Relaxed structures from a DFT study of a free-standing (112) film of 8 cation layers cut from tetragonal (P42/nmc) ZrO2; indexed on a 3.6 × 3.6 × 5.2 Å cell, with 1 × (3 O replaced by 2 N) on each face per 37 Å² cell

They can include metastable forms, forms that only their symmetry keeps from distorting, and reference structures, such as a clean host or a free molecule. Many lattices were held, and may come from another functional. Learned potentials proposed many of the starting structures, and made any amorphous part.

A film (4 N, 26 O and 16 Zr atoms), relaxed in r2SCAN+rVV10:
46
Lattice="5.0837 0 0 0 7.2749 0 0 0 27.3" pbc="T T F"
O 3.934 5.797 7.006
O 3.456 2.195 7.177
O 1.496 5.933 7.374
Zr 2.744 4.138 7.49
Zr 2.829 0.249 7.552
O 0.98 3.595 8.289
Zr 0.082 5.747 8.809
O 1.42 0.756 9.029
N 3.983 0.207 9.142
N 3.682 4.189 9.246
Zr 4.86 2.225 9.27
O 1.123 5.644 10.605
Zr 2.472 0.385 10.832
O 3.553 2.132 10.901
O 0.996 2.588 10.973
Zr 2.552 4.101 11.068
O 3.541 6.006 11.364
O 1.198 0.339 12.47
O 3.851 3.936 12.656
Zr 5.041 5.955 12.742
Zr 5.079 2.267 12.818
O 3.828 0.645 13.008
O 1.303 4.325 12.953
O 1.297 2.145 14.432
O 3.913 5.755 14.49
Zr 2.573 4.185 14.582
Zr 2.626 0.557 14.654
O 3.846 2.572 14.773
O 1.366 6.188 14.772
O 4.089 0.466 16.038
O 1.429 4.027 16.296
Zr 5.077 2.379 16.446
Zr 0.084 6.052 16.382
O 4.013 4.327 16.63
O 1.384 0.72 16.705
N 3.689 2.191 18.105
Zr 2.686 4.193 18.186
O 3.574 6.302 18.15
O 1.071 5.79 18.36
Zr 2.24 0.664 18.577
O 1.196 2.72 18.625
Zr 4.679 2.306 19.828
Zr 4.68 6.191 19.791
N 3.893 4.263 20.024
O 0.908 0.559 20.089
O 3.523 0.579 20.294

A film (4 N, 26 O and 16 Zr atoms), relaxed in r2SCAN+rVV10:
46
Lattice="5.0837 0 0 0 7.2749 0 0 0 27.2" pbc="T T F"
O 4.103 5.853 7
O 1.634 5.879 7.204
N 3.728 2.17 7.273
Zr 2.947 0.241 7.507
Zr 2.944 4.128 7.464
O 1.334 3.715 8.654
Zr 0.301 5.765 8.716
O 1.468 0.641 8.939
O 4.049 0.125 9.149
Zr 4.937 2.243 9.113
N 3.927 4.246 9.193
O 1.148 5.708 10.596
O 3.609 2.1 10.668
Zr 2.453 0.389 10.907
Zr 2.545 4.051 10.853
O 1.104 2.424 10.99
O 3.523 5.978 11.29
O 1.147 0.281 12.49
O 3.773 3.854 12.515
Zr 5.018 5.878 12.643
Zr 5.063 2.258 12.73
O 3.707 0.685 12.839
O 1.24 4.271 12.847
O 1.271 2.13 14.353
O 3.888 5.715 14.362
Zr 2.53 4.143 14.471
Zr 2.576 0.524 14.557
O 3.821 2.547 14.685
O 1.364 6.121 14.71
O 4.069 0.423 15.91
O 1.405 3.977 16.21
Zr 5.048 2.349 16.349
Zr 0.056 6.012 16.292
O 3.985 4.3 16.534
O 1.36 0.692 16.604
N 3.663 2.154 18.007
Zr 2.655 4.158 18.087
O 3.543 6.275 18.051
O 1.04 5.759 18.262
Zr 2.206 0.634 18.484
O 1.171 2.685 18.543
Zr 4.647 2.271 19.735
Zr 4.645 6.158 19.693
N 3.863 4.229 19.926
O 0.874 0.522 19.996
O 3.489 0.546 20.2

A film (4 N, 26 O and 16 Zr atoms), relaxed in r2SCAN+rVV10:
46
Lattice="5.0837 0 0 0 7.2749 0 0 0 27.2" pbc="T T F"
O 0.983 2.224 6.982
O 3.45 2.242 7.187
N 1.351 5.812 7.252
Zr 2.138 0.495 7.447
Zr 2.14 3.885 7.488
O 3.738 0.081 8.651
Zr 4.783 2.137 8.698
O 3.615 4.285 8.919
O 1.034 3.771 9.127
Zr 0.147 5.883 9.09
N 1.148 0.612 9.17
O 3.931 2.082 10.573
O 1.484 5.749 10.631
Zr 2.536 0.417 10.829
Zr 2.628 4.03 10.897
O 3.979 6.053 10.984
O 1.556 2.334 11.245
O 1.312 0.209 12.507
O 3.905 3.897 12.509
Zr 0.078 2.253 12.605
Zr 0.005 5.895 12.717
O 3.838 0.663 12.845
O 1.361 4.333 12.796
O 1.239 2.131 14.265
O 3.806 5.769 14.327
Zr 2.523 0.54 14.446
Zr 2.462 4.138 14.558
O 1.276 6.161 14.661
O 3.681 2.466 14.812
O 0.946 4.041 15.905
O 3.586 0.264 16.29
Zr 0.013 5.97 16.262
Zr 4.927 2.392 16.434
O 1.048 0.702 16.461
O 3.622 4.463 16.641
Zr 2.404 0.577 18.016
N 1.215 5.817 18.02
O 1.383 2.645 18.107
N 3.876 2.174 18.311
Zr 2.769 4.261 18.528
O 3.631 6.388 18.859
Zr 0.231 2.543 19.718
Zr 0.308 5.915 19.761
O 1.017 0.617 20.014
O 4.107 4.198 20.075
O 1.469 4.222 20.218

A film (4 N, 26 O and 16 Zr atoms), relaxed in r2SCAN+rVV10:
46
Lattice="5.0837 0 0 0 7.2749 0 0 0 27.2" pbc="T T F"
O 0.971 2.229 7
O 3.439 2.252 7.203
N 1.345 5.818 7.272
Zr 2.129 0.5 7.464
Zr 2.128 3.889 7.506
O 3.741 0.087 8.648
Zr 4.772 2.14 8.715
O 3.606 4.289 8.939
O 1.026 3.773 9.148
Zr 0.136 5.891 9.111
N 1.146 0.619 9.192
O 3.922 2.08 10.593
O 1.462 5.749 10.668
Zr 2.526 0.426 10.853
Zr 2.617 4.037 10.907
O 3.967 6.076 10.989
O 1.547 2.352 11.289
O 1.299 0.229 12.516
O 3.924 3.931 12.488
Zr 0.053 2.254 12.643
Zr 0.007 5.909 12.729
O 3.832 0.648 12.848
O 1.364 4.335 12.839
O 1.182 2.093 14.362
O 3.799 5.781 14.352
Zr 2.54 0.521 14.472
Zr 2.493 4.177 14.557
O 3.706 2.498 14.712
O 1.248 6.2 14.684
O 1.001 4.076 15.912
O 3.664 0.353 16.211
Zr 5.014 2.39 16.292
Zr 0.022 6.001 16.349
O 1.086 0.679 16.532
O 3.71 4.347 16.607
N 1.403 5.808 18.008
Zr 2.412 0.537 18.089
O 1.522 2.654 18.052
O 4.025 2.138 18.261
Zr 2.86 4.286 18.485
O 3.892 6.34 18.55
Zr 0.419 2.536 19.694
Zr 0.419 5.926 19.736
N 1.203 0.608 19.928
O 4.192 4.175 19.997
O 1.577 4.198 20.2

A film (4 N, 26 O and 16 Zr atoms), relaxed in r2SCAN+rVV10:
46
Lattice="5.0837 0 0 0 7.2749 0 0 0 27.2" pbc="T T F"
O 4.09 5.855 6.982
O 1.622 5.875 7.187
N 3.72 2.171 7.254
Zr 2.934 4.128 7.448
Zr 2.933 0.243 7.489
O 1.335 3.715 8.655
Zr 0.29 5.769 8.699
O 1.458 0.644 8.919
O 4.039 0.129 9.128
Zr 4.925 2.241 9.091
N 3.924 4.246 9.171
O 3.585 2.108 10.63
O 1.138 5.716 10.574
Zr 2.535 4.049 10.83
Zr 2.443 0.39 10.897
O 1.092 2.41 10.984
O 3.513 5.968 11.247
O 1.165 0.255 12.509
O 3.762 3.842 12.506
Zr 4.994 5.885 12.604
Zr 5.068 2.251 12.72
O 3.709 0.692 12.796
O 1.237 4.296 12.844
O 1.269 2.129 14.327
O 3.839 5.762 14.268
Zr 2.552 4.173 14.444
Zr 2.611 0.497 14.56
O 3.8 2.519 14.662
O 1.395 6.098 14.81
O 4.129 0.399 15.905
Zr 5.062 2.329 16.265
O 1.488 3.899 16.287
Zr 0.146 6.024 16.431
O 4.029 4.332 16.465
O 1.454 0.82 16.639
N 3.857 2.171 18.019
Zr 2.667 4.209 18.013
O 3.69 6.274 18.105
N 1.197 5.808 18.31
Zr 2.305 0.616 18.526
O 1.438 2.743 18.848
Zr 4.842 6.176 19.717
Zr 4.765 2.271 19.76
O 4.063 4.248 20.014
O 0.968 0.556 20.074
O 3.604 0.579 20.218

A film (4 N, 26 O and 16 Zr atoms), relaxed in r2SCAN+rVV10:
46
Lattice="5.0837 0 0 0 7.2749 0 0 0 27.7" pbc="T T F"
O 1.02 1.994 7.015
O 1.457 5.7 7.259
O 3.452 2.169 7.351
Zr 2.216 0.355 7.543
Zr 2.112 3.738 7.554
O 4.025 7.086 8.213
Zr 4.857 1.947 8.79
O 3.538 4.324 8.99
N 0.983 3.671 9.165
N 1.265 0.406 9.319
Zr 0.11 5.728 9.277
O 3.582 1.895 10.378
Zr 2.542 3.853 10.787
O 3.913 6.212 10.949
O 1.344 5.585 11.018
Zr 2.353 0.394 11.172
O 1.387 2.323 11.584
O 3.948 3.867 12.279
Zr 4.913 5.821 12.745
O 1.194 0.131 12.923
O 3.732 0.762 12.944
Zr 0.041 2.346 13.094
O 1.063 4.312 13.472
O 3.606 5.756 14.287
Zr 2.579 0.49 14.653
O 1.196 2.072 14.819
O 3.738 2.69 14.855
Zr 2.347 4.251 15.036
O 1.38 6.232 15.421
O 3.921 0.446 16.157
Zr 4.863 2.414 16.612
O 1.234 3.959 16.765
O 3.782 4.533 16.797
Zr 0.025 6.191 16.889
O 1.012 0.886 17.331
N 3.704 2.349 18.415
O 3.532 6.474 18.532
Zr 2.639 4.319 18.576
O 1.018 5.87 18.752
Zr 2.187 0.857 18.986
O 1.339 2.9 19.372
Zr 4.652 2.46 20.206
Zr 4.624 6.343 20.192
N 3.859 4.403 20.376
O 0.87 0.636 20.501
O 3.489 0.75 20.685
